Relaxed surfaces of BaRu2P2 (I4/mmm)

Miller indices refer to the conventional cell with roughly a = 4.0 Å, c = 12.1 Å. A slab's termination, or an adsorbate's site, needn't be the most stable one. Unless it was free, the lattice is the bulk crystal's, which may come from another functional.

A (001) slab (4 Ba, 8 P and 8 Ru atoms), relaxed in RPBE:
20
Lattice="5.7719 0 0 0 5.7719 0 0 0 28.1605" pbc="T T F"
Ba 0 0 8.303
P 2.886 0 9.812
P 0 2.886 9.812
Ru 1.452 1.452 10.992
Ru 4.32 1.452 10.992
Ru 1.452 4.32 10.992
Ru 4.32 4.32 10.992
P 0 0 12.127
P 2.886 2.886 12.133
Ba 2.886 0 14.08
Ba 0 2.886 14.08
P 0 0 16.027
P 2.886 2.886 16.033
Ru 1.434 1.434 17.168
Ru 4.338 1.434 17.168
Ru 1.434 4.338 17.168
Ru 4.338 4.338 17.168
P 2.886 0 18.348
P 0 2.886 18.348
Ba 2.886 2.886 19.858

A (001) slab with H added as an adsorbate (8 Ba, 1 H, 16 P and 16 Ru atoms), relaxed in RPBE with the first 22 atoms held:
41
Lattice="5.7719 5.7719 0 -5.7719 5.7719 0 0 0 28.1605" pbc="T T F"
Ba 0 0 7.053
Ba 0 5.772 7.053
P 0 2.886 8.562
P -2.886 5.772 8.562
P 2.886 5.772 8.562
P 0 8.658 8.562
Ru -1.452 1.452 9.742
Ru 1.452 1.452 9.742
Ru -4.32 4.32 9.742
Ru -1.452 4.32 9.742
Ru 1.452 4.32 9.742
Ru 4.32 4.32 9.742
Ru -1.452 7.224 9.742
Ru 1.452 7.224 9.742
P 0 0 10.877
P -2.886 2.886 10.883
P 2.886 2.886 10.883
P 0 5.772 10.877
Ba 0 2.886 12.83
Ba -2.886 5.772 12.83
Ba 2.886 5.772 12.83
Ba 0 8.658 12.83
P -2.886 2.937 14.769
P -5.712 5.772 14.756
P -0.06 5.772 14.756
P -2.886 8.606 14.769
Ru -1.419 1.45 15.845
Ru 1.419 4.322 15.845
Ru 1.419 7.222 15.845
Ru -1.419 10.093 15.845
Ru -4.327 4.34 15.957
Ru -1.445 4.34 15.957
Ru -4.327 7.204 15.957
Ru -1.445 7.204 15.957
P 2.886 5.772 16.878
P 0 2.886 17.082
P -2.886 5.772 17.146
P 0 8.658 17.082
Ba 2.886 3.391 18.812
Ba 2.886 8.153 18.812
H 2.886 5.772 20.089

A (001) slab with H added as an adsorbate (8 Ba, 1 H, 16 P and 16 Ru atoms), relaxed in RPBE with the first 22 atoms held:
41
Lattice="5.7719 5.7719 0 -5.7719 5.7719 0 0 0 28.1605" pbc="T T F"
Ba 0 0 7.053
Ba 0 5.772 7.053
P 0 2.886 8.562
P -2.886 5.772 8.562
P 2.886 5.772 8.562
P 0 8.658 8.562
Ru -1.452 1.452 9.742
Ru 1.452 1.452 9.742
Ru -4.32 4.32 9.742
Ru -1.452 4.32 9.742
Ru 1.452 4.32 9.742
Ru 4.32 4.32 9.742
Ru -1.452 7.224 9.742
Ru 1.452 7.224 9.742
P 0 0 10.877
P -2.886 2.886 10.883
P 2.886 2.886 10.883
P 0 5.772 10.877
Ba 0 2.886 12.83
Ba -2.886 5.772 12.83
Ba 2.886 5.772 12.83
Ba 0 8.658 12.83
P 0 0.001 14.807
P 0 5.771 14.807
P -2.88 8.658 14.804
P 2.88 8.658 14.804
Ru -4.334 4.341 15.938
Ru -1.447 4.341 15.949
Ru 1.447 4.341 15.949
Ru 4.334 4.341 15.938
Ru -4.325 7.202 15.949
Ru -1.438 7.203 15.938
Ru 1.438 7.203 15.938
Ru 4.325 7.202 15.949
P 0 2.886 17.009
P 0 8.658 17.118
P -2.886 5.772 17.155
P 2.886 5.772 17.155
H 0 2.886 18.54
Ba -2.831 8.658 18.641
Ba 2.831 8.658 18.641

A (001) slab with H added as an adsorbate (8 Ba, 1 H, 16 P and 16 Ru atoms), relaxed in RPBE with the first 22 atoms held:
41
Lattice="5.7719 5.7719 0 -5.7719 5.7719 0 0 0 28.1605" pbc="T T F"
Ba 0 0 7.053
Ba 0 5.772 7.053
P 0 2.886 8.562
P -2.886 5.772 8.562
P 2.886 5.772 8.562
P 0 8.658 8.562
Ru -1.452 1.452 9.742
Ru 1.452 1.452 9.742
Ru -4.32 4.32 9.742
Ru -1.452 4.32 9.742
Ru 1.452 4.32 9.742
Ru 4.32 4.32 9.742
Ru -1.452 7.224 9.742
Ru 1.452 7.224 9.742
P 0 0 10.877
P -2.886 2.886 10.883
P 2.886 2.886 10.883
P 0 5.772 10.877
Ba 0 2.886 12.83
Ba -2.886 5.772 12.83
Ba 2.886 5.772 12.83
Ba 0 8.658 12.83
P -5.768 5.768 14.747
P -2.901 2.901 14.767
P -0.015 5.787 14.753
P -2.883 8.655 14.777
Ru -1.441 1.441 15.877
Ru 1.432 1.435 15.901
Ru -4.341 4.341 15.916
Ru -1.444 4.345 15.9
Ru 1.43 4.342 15.887
Ru 4.337 4.34 15.901
Ru -1.44 7.212 15.921
Ru 1.427 7.216 15.9
P -0.007 2.889 17.031
P 2.883 5.778 17.031
P -2.893 5.779 17.075
P -0.007 8.665 17.075
Ba -2.84 2.84 18.671
Ba 2.779 2.993 18.885
H 1.736 4.036 20.788

A (001) slab with S added as an adsorbate (8 Ba, 16 P, 16 Ru and 1 S atoms), relaxed in RPBE with the first 22 atoms held:
41
Lattice="5.7719 5.7719 0 -5.7719 5.7719 0 0 0 28.1605" pbc="T T F"
Ba 0 0 7.053
Ba 0 5.772 7.053
P 0 2.886 8.562
P -2.886 5.772 8.562
P 2.886 5.772 8.562
P 0 8.658 8.562
Ru -1.452 1.452 9.742
Ru 1.452 1.452 9.742
Ru -4.32 4.32 9.742
Ru -1.452 4.32 9.742
Ru 1.452 4.32 9.742
Ru 4.32 4.32 9.742
Ru -1.452 7.224 9.742
Ru 1.452 7.224 9.742
P 0 0 10.877
P -2.886 2.886 10.883
P 2.886 2.886 10.883
P 0 5.772 10.877
Ba 0 2.886 12.83
Ba -2.886 5.772 12.83
Ba 2.886 5.772 12.83
Ba 0 8.658 12.83
P 2.886 2.894 14.792
P 0.013 5.772 14.782
P 5.759 5.772 14.782
P 2.886 8.65 14.792
Ru -1.435 1.438 15.939
Ru 1.427 1.439 15.907
Ru -1.427 4.333 15.907
Ru 1.435 4.334 15.939
Ru -1.427 7.211 15.907
Ru 1.435 7.21 15.939
Ru -1.435 10.105 15.939
Ru 1.427 10.105 15.907
P 0 2.886 17.115
P -2.886 5.772 17.065
P 2.886 5.772 17.065
P 0 8.658 17.115
Ba -2.886 2.976 18.708
Ba -2.886 8.568 18.708
S 2.886 5.772 19.264
